Relaxed surfaces of Ni2Sn2Zn3 (P63/mmc)

Miller indices refer to the conventional cell with roughly a = 4.2 Å, c = 16.5 Å. A slab's termination, or an adsorbate's site, needn't be the most stable one. Unless it was free, the lattice is the bulk crystal's, which may come from another functional.

A (0001) slab (4 Ni, 4 Sn and 6 Zn atoms), relaxed in r2SCAN:
14
Lattice="4.2256 0 0 -2.1128 3.6594 0 0 0 27.896" pbc="T T F"
Sn 2.113 1.22 7.078
Ni 0 2.44 7.653
Zn 0 0 8.577
Zn 0 2.44 9.949
Zn 0 0 11.311
Ni 0 2.44 12.282
Sn 2.113 1.22 12.919
Sn 0 2.44 14.977
Ni 2.113 1.22 15.614
Zn 0 0 16.585
Zn 2.113 1.22 17.947
Zn 0 0 19.319
Ni 2.113 1.22 20.243
Sn 0 2.44 20.818
